Relaxed crystal structures

Nb4GaSnC2 (P-6m2), relaxed in r2SCAN:
{"group": "P-6m2", "cell": {"a": 3.198, "c": 13.68}, "sites": [["Nb", "2g", 0, 0, 0.3294], ["Nb", "2h", "1/3", "2/3", 0.1561], ["Ga", "1a", 0, 0, 0], ["Sn", "1d", "1/3", "2/3", 0.5], ["C", "2i", "2/3", "1/3", 0.2426]]}
